Relaxed surfaces of Bi6ThO12 (P1)

Miller indices refer to the conventional cell with roughly a = 6.8 Å, b = 6.8 Å, c = 6.8 Å, alpha = 99.7°, beta = 98.5°, gamma = 101.3°. A slab's termination, or an adsorbate's site, needn't be the most stable one. Unless it was free, the lattice is the bulk crystal's, which may come from another functional.

A (1-10) slab (12 Bi, 24 O and 2 Th atoms), relaxed in r2SCAN with the first 17 atoms held:
38
Lattice="6.7866 0 0 2.0937 8.3586 0 0 0 25.5139" pbc="T T F"
O 2.503 4.23 10.693
Bi 3.287 1.876 10.872
O 0.59 1.642 11.285
O 5.241 5.889 11.427
Bi 6.744 3.701 11.626
O 2.303 7.17 11.788
O 4.765 2.997 12.203
Bi 3.339 5.376 12.367
Bi 6.496 7.269 13.147
O 3.007 1.245 13.462
O 7.526 5.452 13.693
Bi 1.059 0.52 13.884
O 4.649 6.782 14.151
O 7.004 2.583 14.262
Th 4.553 2.443 14.621
O 5.28 0.096 14.839
O 2.947 4.036 14.897
Bi 5.588 3.008 7.932
O 4.253 5.444 8.236
O 6.518 1.215 8.387
Bi 2.353 4.648 8.611
O 3.788 2.631 8.854
O 8.176 6.606 9.016
O 6.494 4.177 9.444
Th 5.737 6.628 9.39
O 4.161 8.172 9.628
Bi 0.04 0.015 10.056
O 4.728 0.127 10.501
Bi 7.722 4.27 15.472
O 5.626 4.403 15.691
O 1.267 0.176 16.013
Bi 4.24 6.044 16.154
O 8.275 6.005 16.485
O 3.991 1.713 16.677
Bi 7.544 7.949 16.914
O 1.17 3.02 17.091
O 5.599 7.292 17.247
Bi 2.193 1.251 17.565

A (01-2) slab (24 Bi, 48 O and 4 Th atoms), relaxed in r2SCAN with the first 31 atoms held:
76
Lattice="6.8904 0 0 -3.0988 13.6543 0 0 0 29.0856" pbc="T T F"
Bi 0.049 3.95 12.144
Bi 0.372 11.587 12.221
Bi 3.774 13.652 12.227
Bi 3.401 1.986 12.28
Bi 3.689 9.69 12.308
Th 3.594 5.799 12.394
O 4.853 0.408 12.673
O 0.612 1.942 12.7
O 4.779 3.654 12.676
O 1.263 9.387 13.256
O 1.327 6.31 13.375
O 5.096 7.536 13.355
O -2.838 13.185 14.246
O -0.008 11.826 14.294
O 3.846 10.071 14.451
O 3.459 5.405 14.839
O 3.457 2.19 15.035
O 0.818 3.898 14.971
Bi 4.669 0.046 15.38
Bi 4.915 3.784 15.44
Bi 1.426 5.848 15.446
Bi 1.493 9.8 15.362
Bi 1.34 1.886 15.526
Bi 4.844 7.837 15.498
Th -1.852 11.649 15.612
O -0.594 6.258 15.891
O 2.056 7.792 15.918
O -0.668 9.504 15.894
O 5.805 1.583 16.475
O 2.77 12.161 16.593
O -0.351 13.386 16.573
O 4.39 0.058 8.153
O 1.458 1.896 8.337
O -2.108 11.985 8.445
O 4.317 4.061 8.458
Bi 5.534 1.83 8.789
O 1.291 5.607 8.757
Bi -0.937 5.462 9.029
Bi 2.294 3.73 9.13
Bi 2.355 7.8 9.092
Th -0.718 13.649 9.143
Bi -1.096 10.022 9.238
Bi 2.736 11.89 9.249
O 0.456 8.39 9.554
O 3.38 9.702 9.662
O 0.319 11.55 9.664
O -0.247 3.635 10.013
O 6.598 0.337 10.113
O 3.808 1.792 10.163
O 5.419 6.012 10.988
O 2.574 7.309 11.102
O 2.375 4.125 11.3
O -1.143 10.047 11.497
O 3.13 11.72 11.591
O -1.093 13.251 11.582
Bi 0.183 7.799 12.166
O 4.531 4.015 17.469
O 1.762 5.567 17.503
O 1.496 2.441 17.566
O 1.357 9.617 17.948
O -1.733 11.214 17.877
O -1.783 8.042 18.066
Bi 2.301 7.53 18.497
Bi 5.989 1.959 18.575
Bi -1.104 6.126 18.646
Bi 2.77 11.696 18.677
Bi -0.608 13.638 18.708
Th 2.755 3.845 18.854
Bi -0.53 9.746 18.896
O 6.602 0.024 19.009
O 3.884 1.681 19.041
O 0.73 12.106 19.158
O 0.499 7.346 19.538
O 3.788 5.775 19.556
O 0.575 3.835 20.085
O 1.486 3.197 20.833

A (-321) slab (36 Bi, 72 O and 6 Th atoms), relaxed in r2SCAN with the first 46 atoms held:
114
Lattice="9.586 0 0 3.6466 15.7959 0 0 0 29.6919" pbc="T T F"
O 10.297 12.12 12.105
O 2.95 10.217 12.154
O 7.764 10.177 12.257
O 5.518 12.12 12.351
O 4.461 4.613 13.302
O 2.18 6.399 13.409
O 7.017 6.555 13.616
O 5.525 9.363 13.612
O 9.305 4.569 13.728
Bi 3.105 2.07 13.834
O 10.446 9.362 13.844
Bi 6.643 11.155 13.834
Th 10.009 13.55 13.849
Bi 3.712 15.615 13.809
Bi 6.533 4.441 13.855
Bi 9.66 6.713 13.884
Bi 3.296 8.86 13.854
O 7.834 12.873 13.9
O 12.411 12.992 13.881
O 9.972 1.894 14.105
O 6.273 15.786 14.154
O 11.087 15.747 14.257
O 5.194 1.894 14.35
O 7.784 10.182 15.302
O 5.502 11.969 15.409
O 10.339 12.125 15.616
O 8.848 14.933 15.611
O 3.042 10.139 15.728
Bi 6.319 0.929 15.833
Th 9.685 3.323 15.849
Bi 3.388 5.388 15.808
Bi 6.428 7.64 15.833
O 4.182 14.931 15.843
O 7.51 2.646 15.9
O 2.501 2.765 15.881
Bi 9.856 10.01 15.855
Bi 3.397 12.283 15.883
Bi 6.618 14.429 15.853
O 3.709 7.464 16.104
O 5.949 5.56 16.153
O 10.762 5.521 16.256
O 8.516 7.464 16.35
O 11.106 15.752 17.301
O 5.178 1.743 17.408
O 10.015 1.899 17.615
O 8.523 4.707 17.611
Bi 6.773 14.906 7.939
Bi 6.33 1.159 7.987
O 3.57 1.128 8.203
O 9.502 14.979 8.245
O 4.754 15.019 8.413
O 8.312 1.086 8.542
O 7.367 14.216 9.821
Bi 9.492 0.029 9.875
O 5.731 1.863 9.903
Bi 6.641 4.545 9.89
Bi 9.653 6.645 9.946
Bi 9.822 13.671 9.907
Th 3.265 2.391 10.012
O 11.878 14.15 10.038
O 1.105 1.779 10.153
O 9.109 4.678 10.197
O 6.921 6.599 10.241
O 4.452 4.538 10.312
O 2.085 6.449 10.378
O 4.677 14.868 11.426
O 8.435 0.914 11.542
O 3.637 0.987 11.679
O 2.212 3.771 11.704
O 9.547 14.798 11.735
Bi 9.595 3.205 11.798
O 7.014 3.776 11.811
Bi 3.317 5.606 11.815
O 9.1 7.447 11.841
Bi 6.335 1.16 11.937
Th 6.608 7.991 11.942
Bi 10.035 10.051 11.884
Bi 3.447 12.287 11.884
Bi 6.742 14.581 11.855
O 4.505 7.304 11.978
O 6.444 15.737 17.705
Bi 3.093 2.112 17.803
Bi 6.429 4.227 17.809
O 3.762 4.627 17.838
O 10.808 8.283 17.846
Bi 6.711 10.908 17.773
Bi 9.907 13.289 17.808
Bi 13.152 15.657 17.814
Bi 9.65 6.503 17.88
O 5.869 8.417 17.88
Th 3.402 8.934 17.861
O 7.17 13.011 18.029
O 9.384 11.129 18.132
O 4.551 11.118 18.173
O 11.98 13.03 18.242
O 10.879 5.63 19.285
O 8.422 7.426 19.29
O 5.959 5.581 19.41
O 3.804 7.43 19.484
O 11.904 10.366 19.506
O 4.803 13.747 19.65
Bi 3.329 5.451 19.739
Th 6.856 14.359 19.668
Bi 6.376 7.59 19.792
Bi 9.778 9.852 19.778
O 7.174 10.324 19.823
Bi 3.486 12.119 19.829
O 9.214 14.049 19.84
O 4.667 11.169 21.223
O 11.857 13.047 21.207
O 9.351 11.266 21.389
O 7.111 13.105 21.46
Bi 6.698 11.088 21.716
Bi 9.86 13.23 21.7

A (10-1) slab (18 Bi, 36 O and 3 Th atoms), relaxed in r2SCAN with the first 23 atoms held:
57
Lattice="6.8313 0 0 -2.6238 8.6132 0 0 0 30.4602" pbc="T T F"
O 2.003 3.133 12.053
Bi 3.212 5.485 12.359
Bi -0.135 7.47 12.956
O 3.697 1.117 13.329
O -0.934 5.399 13.382
Bi 5.769 0.489 13.735
O -0.569 2.729 13.879
O 1.728 7.084 14.054
Bi 2.303 2.331 14.441
O -1.236 8.365 14.532
O 3.642 4.001 14.719
Bi -1.169 4.267 15.215
O 0.854 4.548 15.695
O 5.882 0.151 15.99
Bi 2.204 6.194 16.002
O 2.762 1.434 16.447
O -1.779 5.889 16.384
Th -1.315 8.084 16.787
O 5.528 3.062 16.94
O 0.835 7.401 17.199
Bi 4.668 1.139 17.505
Bi 1.321 3.125 18.101
O 2.53 5.385 18.475
Bi 1.078 3.043 7.949
O 2.293 5.493 8.331
O 0.307 1.18 8.463
Bi 4.264 4.879 8.707
O 2.873 2.817 8.968
O -1.95 6.863 9.16
Bi 0.911 6.732 9.333
O -0.018 4.044 9.403
O 2.163 8.384 9.811
Bi -2.603 8.591 10.117
O 2.044 0.217 10.738
Bi 3.43 1.835 10.822
O 4.423 4.48 10.841
O 1.269 5.834 11.272
O 6.248 1.569 11.404
Th -0.12 3.776 11.636
O 4.054 7.437 11.952
O 0.521 1.065 18.539
Bi 4.583 4.83 18.792
O -1.745 6.989 19.024
O 3.138 2.726 19.341
Bi 1.107 6.708 19.548
O 0.193 4.108 19.622
O 2.464 8.334 19.808
Bi -2.355 8.544 20.375
O 2.309 0.13 20.754
Bi 3.551 1.789 21.182
O 4.745 4.497 21.259
O -0.289 1.698 21.353
O 1.574 5.704 21.6
Th 0.201 3.756 21.736
O 4.188 7.345 22.043
O 2.215 3.063 22.277
Bi 3.43 5.496 22.566
